Relaxed structures from a DFT study of C on O's site next to Nb on Hf's site in HfO2 (P21/c); at a 3-fold site of O

They can include metastable forms, forms that only their symmetry keeps from distorting, and reference structures, such as a clean host or a free molecule. Many lattices were held, and may come from another functional. Learned potentials proposed many of the starting structures, and made any amorphous part.

A supercell with the defect (1 C, 31 Hf, 1 Nb and 63 O atoms, charge +2, net moment 1 μB), relaxed in r2SCAN:
96
Lattice="1.7293 0 -10.4475 9.3624 0 5.2101 -5.1136 -10.3633 0.0068" pbc="T T T"
Hf 0.362 -2.413 -9.36
Nb -2.618 -10.297 -8.951
C -1.386 -8.688 -8.734
O -0.714 -5.977 -8.64
O 4.226 -0.878 -8.646
O 1.128 -9.029 -7.926
O 1.057 -3.812 -7.923
O 1.577 -6.499 -7.706
O 1.571 -1.299 -7.688
O -1.515 -9.16 -7.406
O 3.381 -4.275 -7.031
Hf 5.073 -5.373 -6.758
Hf 5.167 -0.232 -6.752
Hf -0.033 -5.376 -6.734
Hf 2.229 -7.993 -6.294
Hf 2.195 -2.796 -6.282
Hf 7.3 -2.826 -6.329
O -1.239 -6.853 -5.997
O 3.962 -6.925 -6.031
O 3.864 -1.589 -6.011
O 0.643 -9.121 -5.344
O 5.895 -9.139 -5.322
O 0.629 -3.924 -5.319
O 5.722 -3.922 -5.345
O 1.11 -6.456 -5.113
O 6.262 -6.456 -5.12
O 6.236 -1.262 -5.137
O 1.093 -1.248 -5.097
O -2.11 -8.771 -4.559
O 2.979 -8.664 -4.42
O 2.946 -3.454 -4.426
O 8.021 -3.451 -4.435
Hf -0.453 -7.568 -4.149
Hf 4.681 -7.555 -4.132
Hf -0.46 -2.395 -4.129
Hf 4.656 -2.356 -4.132
Hf -3.358 -10.159 -3.69
Hf 1.767 -10.153 -3.693
Hf 1.755 -4.975 -3.707
Hf 6.875 -4.964 -3.702
O -1.699 -6.155 -3.354
O 3.488 -6.058 -3.441
O 3.457 -0.884 -3.38
O 8.609 -0.874 -3.418
O 5.336 -9.087 -2.72
O 0.185 -9.034 -2.727
O 0.164 -3.882 -2.715
O 5.298 -3.841 -2.731
O 0.666 -6.521 -2.514
O 5.784 -6.516 -2.521
O 0.676 -1.351 -2.499
O 5.791 -1.329 -2.514
O -2.627 -9.456 -1.768
O 2.494 -9.495 -1.804
O 2.499 -4.312 -1.827
O 7.605 -4.306 -1.813
Hf -0.908 -5.436 -1.506
Hf 4.21 -5.381 -1.547
Hf 4.213 -0.207 -1.522
Hf 9.306 -0.218 -1.506
Hf 1.31 -7.983 -1.104
Hf 6.388 -7.915 -1.067
Hf 1.316 -2.837 -1.107
Hf 6.426 -2.805 -1.097
O 3.048 -6.905 -0.831
O 3.02 -1.707 -0.799
O 8.151 -1.736 -0.808
O -2.106 -6.973 -0.685
O -0.267 -9.089 -0.091
O 4.865 -9.087 -0.122
O -0.265 -3.927 -0.107
O 4.848 -3.92 -0.115
O 0.275 -6.408 0.092
O 5.369 -6.442 0.086
O 0.217 -1.279 0.11
O 5.348 -1.251 0.103
O 2.055 -8.631 0.795
O 2.061 -3.456 0.786
O 7.183 -3.482 0.801
Hf 3.754 -7.548 1.061
Hf 3.774 -2.383 1.054
Hf -1.226 -7.503 1.172
Hf 0.909 -10.143 1.506
Hf 6.01 -4.96 1.516
Hf 0.892 -4.936 1.525
O 2.608 -6.028 1.797
O 7.729 -0.877 1.789
O 4.429 -9.021 2.475
O 4.444 -3.845 2.486
O 4.908 -6.518 2.691
O 4.879 -1.33 2.702
O 1.674 -9.499 3.417
O 6.734 -4.355 3.424
Hf 8.469 -0.237 3.658
Hf 5.531 -7.915 4.041
O 7.294 -1.741 4.388

A supercell with the defect (1 C, 31 Hf, 1 Nb and 63 O atoms, charge +2, net moment 1 μB), relaxed in HSE06:
96
Lattice="1.7293 0 -10.4475 9.3624 0 5.2101 -5.1136 -10.3633 0.0068" pbc="T T T"
Nb -2.621 -10.296 -8.946
C -1.375 -8.717 -8.742
O -0.727 -5.995 -8.622
O 4.212 -0.897 -8.623
O 1.137 -9.031 -7.932
O 1.067 -3.814 -7.931
O 1.565 -6.498 -7.701
O 1.565 -1.292 -7.676
O -1.514 -9.158 -7.423
O 3.391 -4.259 -7.051
Hf 5.068 -5.373 -6.76
Hf 5.163 -0.238 -6.75
Hf -0.038 -5.377 -6.735
Hf 2.232 -7.995 -6.296
Hf 2.201 -2.795 -6.284
Hf 7.304 -2.829 -6.33
O 3.948 -6.906 -6.013
O -1.249 -6.842 -5.982
O 3.859 -1.581 -5.993
O 0.654 -9.122 -5.352
O 5.734 -3.922 -5.353
O 5.917 -9.142 -5.324
O 0.64 -3.921 -5.328
O 1.098 -6.458 -5.107
O 6.251 -6.46 -5.116
O 6.226 -1.265 -5.13
O 1.083 -1.249 -5.088
O -2.106 -8.777 -4.57
O 8.034 -3.472 -4.455
O 2.991 -8.683 -4.441
O 2.957 -3.469 -4.445
Hf 9.719 -2.414 -4.15
Hf -0.459 -7.567 -4.148
Hf 4.675 -7.553 -4.133
Hf -0.464 -2.392 -4.129
Hf 4.651 -2.356 -4.131
Hf -3.353 -10.157 -3.69
Hf 1.772 -10.153 -3.693
Hf 1.757 -4.973 -3.71
Hf 6.879 -4.964 -3.704
O 3.476 -6.073 -3.425
O 3.447 -0.896 -3.365
O 8.598 -0.894 -3.399
O -1.706 -6.166 -3.34
O 5.347 -9.092 -2.731
O 0.196 -9.035 -2.735
O 0.176 -3.882 -2.723
O 5.309 -3.844 -2.739
O 0.656 -6.519 -2.507
O 5.772 -6.516 -2.516
O 0.664 -1.348 -2.489
O 5.78 -1.327 -2.507
O 2.507 -9.476 -1.825
O -2.617 -9.441 -1.783
O 2.51 -4.293 -1.848
O 7.616 -4.289 -1.831
Hf -0.91 -5.436 -1.508
Hf 4.203 -5.379 -1.549
Hf 4.208 -0.207 -1.521
Hf 9.304 -0.218 -1.506
Hf 1.315 -7.984 -1.106
Hf 6.388 -7.908 -1.062
Hf 1.321 -2.836 -1.108
Hf 6.43 -2.805 -1.097
O 3.036 -6.886 -0.812
O 3.008 -1.69 -0.781
O 8.138 -1.715 -0.788
O -2.113 -6.963 -0.674
O -0.255 -9.087 -0.099
O 4.874 -9.084 -0.13
O -0.253 -3.923 -0.115
O 4.859 -3.918 -0.123
O 0.264 -6.408 0.098
O 5.361 -6.445 0.091
O 0.206 -1.276 0.127
O 5.335 -1.252 0.111
O 2.069 -8.651 0.774
O 2.074 -3.476 0.765
O 7.195 -3.498 0.781
Hf 3.749 -7.548 1.06
Hf 3.767 -2.38 1.055
Hf -1.229 -7.501 1.173
Hf 0.914 -10.141 1.505
Hf 6.016 -4.958 1.515
Hf 0.897 -4.935 1.523
O 2.597 -6.046 1.814
O 7.716 -0.895 1.81
O 4.441 -9.021 2.468
O 4.455 -3.846 2.478
O 4.899 -6.515 2.697
O 4.868 -1.329 2.71
O 1.688 -9.478 3.397
O 6.747 -4.339 3.405
Hf 8.464 -0.237 3.66
Hf 5.534 -7.913 4.036
O 7.283 -1.724 4.407

A supercell with the defect (1 C, 31 Hf, 1 Nb and 63 O atoms, charge +2, net moment 1 μB), relaxed in PBEsol:
96
Lattice="1.7293 0 -10.4475 9.3624 0 5.2101 -5.1136 -10.3633 0.0068" pbc="T T T"
Hf 0.368 -2.405 -9.359
Nb -2.628 -10.289 -8.954
C -1.373 -8.699 -8.743
O -0.722 -5.988 -8.636
O 4.223 -0.878 -8.639
O 1.122 -9.029 -7.925
O 1.056 -3.814 -7.921
O 1.578 -6.499 -7.707
O 1.572 -1.302 -7.692
O -1.508 -9.15 -7.425
O 3.383 -4.276 -7.032
Hf 5.076 -5.378 -6.757
Hf 5.169 -0.239 -6.751
Hf -0.032 -5.383 -6.734
Hf 2.226 -7.998 -6.294
Hf 2.193 -2.802 -6.284
Hf 7.299 -2.831 -6.328
O -1.242 -6.855 -5.996
O 3.959 -6.926 -6.029
O 3.862 -1.592 -6.008
O 0.644 -9.123 -5.341
O 5.891 -9.14 -5.321
O 0.63 -3.925 -5.319
O 5.724 -3.923 -5.341
O 1.108 -6.456 -5.115
O 6.26 -6.454 -5.122
O 6.236 -1.263 -5.137
O 1.094 -1.248 -5.1
O -2.107 -8.772 -4.564
O 2.98 -8.664 -4.421
O 2.948 -3.456 -4.427
O 8.027 -3.454 -4.435
Hf -0.452 -7.563 -4.148
Hf 4.683 -7.552 -4.131
Hf -0.456 -2.39 -4.129
Hf 4.657 -2.351 -4.131
Hf -3.361 -10.153 -3.69
Hf 1.764 -10.148 -3.693
Hf 1.753 -4.97 -3.708
Hf 6.872 -4.958 -3.702
O -1.701 -6.153 -3.355
O 3.486 -6.058 -3.44
O 3.454 -0.883 -3.38
O 8.607 -0.873 -3.416
O 5.336 -9.085 -2.716
O 0.186 -9.033 -2.725
O 0.165 -3.881 -2.714
O 5.299 -3.84 -2.729
O 0.665 -6.521 -2.516
O 5.784 -6.516 -2.523
O 0.675 -1.352 -2.502
O 5.789 -1.329 -2.514
O -2.624 -9.453 -1.774
O 2.497 -9.496 -1.804
O 2.502 -4.312 -1.829
O 7.607 -4.307 -1.815
Hf -0.906 -5.44 -1.507
Hf 4.211 -5.385 -1.547
Hf 4.214 -0.21 -1.521
Hf 9.309 -0.224 -1.506
Hf 1.309 -7.988 -1.105
Hf 6.382 -7.916 -1.064
Hf 1.313 -2.84 -1.107
Hf 6.423 -2.81 -1.096
O 3.047 -6.906 -0.83
O 3.016 -1.706 -0.798
O 8.149 -1.736 -0.808
O -2.106 -6.97 -0.685
O -0.265 -9.089 -0.09
O 4.865 -9.089 -0.118
O -0.264 -3.926 -0.106
O 4.848 -3.921 -0.112
O 0.278 -6.405 0.088
O 5.369 -6.441 0.084
O 0.218 -1.276 0.106
O 5.346 -1.25 0.102
O 2.056 -8.63 0.794
O 2.062 -3.456 0.785
O 7.186 -3.481 0.798
Hf 3.755 -7.544 1.063
Hf 3.772 -2.375 1.057
Hf -1.222 -7.5 1.17
Hf 0.907 -10.139 1.505
Hf 6.008 -4.953 1.516
Hf 0.89 -4.931 1.524
O 2.608 -6.027 1.798
O 7.726 -0.877 1.79
O 4.429 -9.02 2.477
O 4.444 -3.843 2.488
O 4.908 -6.519 2.69
O 4.88 -1.33 2.702
O 1.673 -9.499 3.414
O 6.737 -4.353 3.421
Hf 8.469 -0.241 3.657
Hf 5.529 -7.92 4.045
O 7.292 -1.74 4.391

A supercell with the defect (1 C, 31 Hf, 1 Nb and 63 O atoms, charge +2, net moment 1 μB), relaxed in RPBE:
96
Lattice="1.7293 0 -10.4475 9.3624 0 5.2101 -5.1136 -10.3633 0.0068" pbc="T T T"
Hf 0.37 -2.406 -9.359
Nb -2.616 -10.287 -8.961
C -1.393 -8.669 -8.745
O -0.7 -5.955 -8.668
O 4.242 -0.847 -8.679
O 1.113 -9.026 -7.922
O 1.042 -3.805 -7.911
O 1.593 -6.501 -7.713
O 1.592 -1.297 -7.699
O -1.515 -9.147 -7.418
O 3.363 -4.305 -6.997
Hf 5.078 -5.375 -6.756
Hf 5.171 -0.229 -6.758
Hf -0.03 -5.379 -6.734
Hf 2.227 -7.992 -6.294
Hf 2.19 -2.796 -6.281
Hf 7.298 -2.825 -6.327
O 3.989 -6.964 -6.066
O -1.229 -6.87 -6.014
O 3.87 -1.598 -6.035
O 0.629 -9.123 -5.338
O 5.87 -9.138 -5.313
O 0.615 -3.93 -5.31
O 5.707 -3.923 -5.335
O 1.124 -6.454 -5.123
O 6.278 -6.451 -5.122
O 6.25 -1.257 -5.146
O 1.106 -1.245 -5.107
O -2.115 -8.766 -4.548
O 2.955 -8.628 -4.384
O 2.928 -3.427 -4.396
O 8 -3.413 -4.398
Hf -0.45 -7.567 -4.151
Hf 4.688 -7.559 -4.129
Hf -0.455 -2.397 -4.129
Hf 4.66 -2.354 -4.132
Hf -3.364 -10.159 -3.686
Hf 1.763 -10.151 -3.693
Hf 1.754 -4.976 -3.706
Hf 6.872 -4.961 -3.7
O 3.511 -6.026 -3.475
O 8.634 -0.835 -3.453
O -1.691 -6.14 -3.373
O 3.47 -0.863 -3.401
O 5.326 -9.082 -2.707
O 0.17 -9.031 -2.719
O 0.146 -3.882 -2.706
O 5.283 -3.836 -2.721
O 0.68 -6.525 -2.524
O 5.797 -6.517 -2.526
O 0.69 -1.359 -2.509
O 5.807 -1.333 -2.523
O 2.47 -9.532 -1.766
O 2.478 -4.346 -1.794
O 7.584 -4.339 -1.782
O -2.645 -9.482 -1.737
Hf -0.906 -5.436 -1.506
Hf 4.213 -5.383 -1.547
Hf 4.216 -0.208 -1.522
Hf 9.31 -0.22 -1.508
Hf 1.307 -7.984 -1.104
Hf 6.382 -7.918 -1.064
Hf 1.311 -2.839 -1.105
Hf 6.422 -2.806 -1.096
O 3.07 -6.942 -0.864
O 8.177 -1.775 -0.845
O 3.038 -1.739 -0.829
O -2.092 -6.991 -0.705
O -0.283 -9.094 -0.084
O 4.851 -9.092 -0.109
O -0.28 -3.931 -0.096
O 4.834 -3.926 -0.104
O 0.291 -6.404 0.082
O 5.38 -6.437 0.083
O 0.233 -1.272 0.096
O 5.363 -1.249 0.094
O 2.029 -8.594 0.832
O 7.163 -3.451 0.834
O 2.037 -3.421 0.821
Hf 3.755 -7.547 1.064
Hf 3.776 -2.383 1.054
Hf -1.225 -7.507 1.165
Hf 0.906 -10.144 1.505
Hf 6.004 -4.959 1.52
Hf 0.886 -4.936 1.527
O 2.631 -5.992 1.765
O 7.754 -0.841 1.752
O 4.414 -9.019 2.486
O 4.428 -3.84 2.496
O 4.921 -6.525 2.685
O 4.891 -1.332 2.692
O 1.645 -9.539 3.454
O 6.712 -4.385 3.459
Hf 8.472 -0.236 3.656
Hf 5.529 -7.921 4.053
O 7.317 -1.774 4.355
